Relaxed structures: Fm-3m Pd(111) on P-31m Ta2N(11-2-1)

8 cells of Pd(111) on 1 of Ta2N(11-2-1), with [12-3] along [2-1-13]; the film is strained by +1.4% and −4.2% in the plane and +1.7% along its normal. The learned potential PET-MAD placed the film on the substrate, for up to three pairs of terminations. DFT then relaxed up to 6 Å on each side of the interface, with the rest of the substrate held and the rest of the film rigid, and the same atoms of each slab alone.

The interface (N15Pd48Ta30), relaxed in r2SCAN+rVV10:
93
Lattice="7.2185 0 0 -1.4273 7.076 0 0 0 38.4" pbc="T T F"
N -0.886 6.639 7.199
N 4.2 0.532 7.99
Ta 6.345 0.719 8.011
N 6.107 2.861 7.99
Ta 0.98 3.062 8.135
Ta 2.986 5.516 8.14
Ta 2.053 0.318 8.288
Ta 5.898 5.008 8.286
Ta 4.012 2.632 8.432
N 2.489 3.873 9.337
Ta 0.961 5.123 10.235
Ta 4.31 0.427 10.302
Ta 6.229 2.77 10.299
N 2.176 0.179 10.451
N 6.049 4.912 10.45
Ta -1.396 7.052 10.644
Ta 1.995 2.3 10.654
Ta 3.935 4.662 10.653
N 5.793 1.172 11.646
Ta 2.39 0.013 12.616
Ta 4.321 2.372 12.616
Ta 6.251 4.73 12.616
N 2.183 2.138 12.823
N 4.127 4.514 12.822
Ta 0.05 1.913 12.996
Ta 1.997 4.273 12.985
Ta 3.924 6.648 12.995
N 0.499 5.498 13.932
Ta 2.399 1.968 14.963
Ta 4.332 4.337 14.962
Ta -0.979 6.707 14.976
N 0.252 1.741 15.19
Ta 0.043 3.893 15.243
Ta 1.979 6.263 15.243
N 4.133 6.484 15.191
Ta 5.335 1.54 15.36
N 3.83 2.772 16.369
Ta 2.3 4.027 17.162
N 2.088 6.123 17.342
Ta 0.471 1.666 17.368
N 0.204 3.821 17.351
Ta 4.249 6.282 17.379
Ta 3.381 1.109 17.63
Ta 5.365 3.553 17.621
Ta -0.007 5.916 17.678
Pd 6.857 0.339 19.546
Pd 4.646 2.144 19.733
Pd -0.04 2.999 19.743
Pd 2.55 3.892 19.712
Pd 2.077 1.243 19.789
Pd 5.066 4.837 19.793
Pd 2.906 6.581 19.787
Pd 0.414 5.64 20.077
Pd 6.198 1.765 22.002
Pd 1.126 0.038 22.149
Pd 3.651 0.898 22.09
Pd 1.506 2.69 22.074
Pd 4.053 3.544 22.073
Pd 4.429 6.217 22.091
Pd -0.653 4.412 22.169
Pd 1.952 5.308 22.169
Pd 5.172 0.523 24.353
Pd 0.47 1.417 24.36
Pd 3.005 2.292 24.352
Pd 5.545 3.158 24.365
Pd 0.864 4.063 24.391
Pd 3.406 4.937 24.388
Pd 5.91 5.831 24.389
Pd 1.22 6.718 24.392
Pd 6.681 0.155 26.636
Pd 1.991 1.039 26.636
Pd 4.519 1.924 26.636
Pd -0.171 2.808 26.636
Pd 2.358 3.693 26.636
Pd 4.886 4.577 26.636
Pd 0.196 5.462 26.636
Pd 2.725 6.346 26.636
Pd 3.486 0.661 28.892
Pd 6.015 1.545 28.892
Pd 1.325 2.43 28.892
Pd 3.853 3.314 28.892
Pd -0.837 4.199 28.892
Pd 1.692 5.083 28.892
Pd 4.22 5.968 28.892
Pd -0.47 6.852 28.892
Pd 4.979 0.275 31.179
Pd 0.289 1.16 31.179
Pd 2.817 2.044 31.179
Pd 5.346 2.929 31.179
Pd 0.656 3.813 31.179
Pd 3.184 4.698 31.179
Pd 5.713 5.582 31.179
Pd 1.023 6.467 31.179

The strained slab of Fm-3m Pd(111) alone (Pd48), relaxed in r2SCAN+rVV10:
48
Lattice="7.2185 0 0 -1.4273 7.076 0 0 0 25.6" pbc="T T F"
Pd 6.882 0.429 7.149
Pd 5.089 4.851 7.15
Pd 0.399 5.736 7.15
Pd 2.926 6.62 7.15
Pd 2.192 1.313 7.151
Pd 4.721 2.198 7.151
Pd 0.031 3.082 7.15
Pd 2.561 3.966 7.151
Pd 1.15 0.039 9.419
Pd 3.679 0.924 9.419
Pd 6.208 1.808 9.418
Pd 1.518 2.692 9.42
Pd 4.047 3.577 9.42
Pd -0.643 4.461 9.418
Pd 1.885 5.346 9.419
Pd 4.413 6.23 9.418
Pd 5.17 0.537 11.673
Pd 0.48 1.422 11.673
Pd 3.009 2.307 11.674
Pd 5.537 3.191 11.673
Pd 0.847 4.076 11.673
Pd 3.375 4.96 11.673
Pd 5.904 5.845 11.673
Pd 1.214 6.729 11.673
Pd 6.673 0.166 13.93
Pd 1.983 1.051 13.93
Pd 4.512 1.935 13.93
Pd -0.178 2.82 13.93
Pd 2.351 3.704 13.93
Pd 4.879 4.589 13.93
Pd 0.189 5.473 13.93
Pd 2.718 6.358 13.93
Pd 3.479 0.672 16.186
Pd 6.007 1.557 16.186
Pd 1.317 2.441 16.186
Pd 3.846 3.326 16.186
Pd -0.844 4.21 16.186
Pd 1.684 5.095 16.186
Pd 4.213 5.979 16.186
Pd -0.477 6.864 16.186
Pd 4.971 0.287 18.474
Pd 0.281 1.171 18.474
Pd 2.81 2.056 18.474
Pd 5.338 2.94 18.474
Pd 0.648 3.825 18.474
Pd 3.177 4.709 18.474
Pd 5.705 5.594 18.474
Pd 1.015 6.478 18.474

The interface (N15Pd48Ta30), relaxed in r2SCAN+rVV10:
93
Lattice="7.2185 0 0 -1.4273 7.076 0 0 0 38.4" pbc="T T F"
N 4.205 0.494 7.546
N 6.146 2.866 7.54
Ta 1.016 3.058 7.589
Ta 2.999 5.482 7.592
Ta 6.331 0.732 7.689
Ta 2.052 0.359 7.888
Ta 5.851 5.004 7.886
Ta 4.027 2.621 7.964
N 2.494 3.872 8.851
Ta 4.319 0.408 9.839
Ta 6.248 2.764 9.834
Ta 0.988 5.1 9.801
N 2.18 0.165 9.973
N 6.062 4.912 9.972
Ta 2.003 2.311 10.196
Ta 3.925 4.654 10.198
Ta -1.385 7.043 10.203
N 5.793 1.171 11.182
Ta 2.39 0.013 12.151
Ta 4.321 2.372 12.151
Ta 6.251 4.73 12.151
N 2.182 2.153 12.336
N 4.112 4.511 12.336
Ta 0.043 1.934 12.521
Ta 1.974 4.293 12.521
Ta 3.904 6.651 12.521
N 0.493 5.504 13.472
Ta 2.4 1.969 14.498
Ta 4.332 4.337 14.497
Ta -0.988 6.715 14.476
N 0.248 1.759 14.688
N 4.116 6.488 14.688
Ta 0.036 3.905 14.788
Ta 1.969 6.272 14.786
Ta 5.323 1.553 14.904
N 3.831 2.773 15.924
Ta 2.309 4.024 16.743
Ta 0.457 1.688 16.849
N 0.22 3.824 16.897
N 2.083 6.11 16.882
Ta 4.232 6.295 16.855
Ta 3.375 1.095 17.2
Ta 5.377 3.566 17.198
Ta -0.009 5.91 17.221
N 7.16 0.057 17.813
Pd 4.574 2.218 19.333
Pd 2.457 3.974 19.314
Pd 2.05 1.337 19.405
Pd -0.122 3.071 19.362
Pd 4.977 4.869 19.418
Pd 2.84 6.661 19.381
Pd 6.763 0.441 19.688
Pd 0.337 5.724 19.682
Pd 3.586 0.973 21.721
Pd 1.419 2.762 21.713
Pd 3.952 3.624 21.71
Pd 6.097 1.897 21.774
Pd -0.743 4.513 21.803
Pd 1.858 5.383 21.797
Pd 4.33 6.285 21.828
Pd 1.085 0.11 21.874
Pd 5.082 0.621 24.043
Pd 2.915 2.371 24.006
Pd 5.438 3.272 24.048
Pd 0.767 4.148 24.039
Pd 0.384 1.511 24.056
Pd 3.305 5.019 24.055
Pd 5.83 5.921 24.075
Pd 1.151 6.796 24.065
Pd 6.587 0.244 26.31
Pd 1.897 1.129 26.31
Pd 4.426 2.013 26.31
Pd -0.264 2.897 26.31
Pd 2.264 3.782 26.31
Pd 4.793 4.667 26.31
Pd 0.103 5.551 26.31
Pd 2.631 6.436 26.31
Pd 3.392 0.75 28.566
Pd 5.921 1.635 28.566
Pd 1.231 2.519 28.566
Pd 3.76 3.404 28.566
Pd 6.288 4.288 28.566
Pd 1.598 5.173 28.566
Pd 4.126 6.057 28.566
Pd -0.563 6.941 28.566
Pd 4.885 0.364 30.853
Pd 0.195 1.249 30.853
Pd 2.723 2.133 30.853
Pd 5.252 3.018 30.853
Pd 0.562 3.902 30.853
Pd 3.09 4.787 30.853
Pd 5.619 5.671 30.853
Pd 0.929 6.556 30.853
